Relaxed crystal structures

NiZr2N2 (I4/mmm), relaxed in PBEsol:
{"group": "I4/mmm", "cell": {"a": 3.188, "c": 11.649}, "sites": [["Ni", "2a", 0, 0, 0], ["Zr", "4e", 0, 0, 0.3523], ["N", "4e", 0, 0, 0.1626]]}

Zr3Be2B4 (P-62m), relaxed in r2SCAN:
{"group": "P-62m", "cell": {"a": 5.768, "c": 3.508}, "sites": [["Zr", "3g", 0.6725, 0, 0.5], ["Be", "2c", "1/3", "2/3", 0], ["B", "1a", 0, 0, 0], ["B", "3f", 0.3157, 0, 0]]}
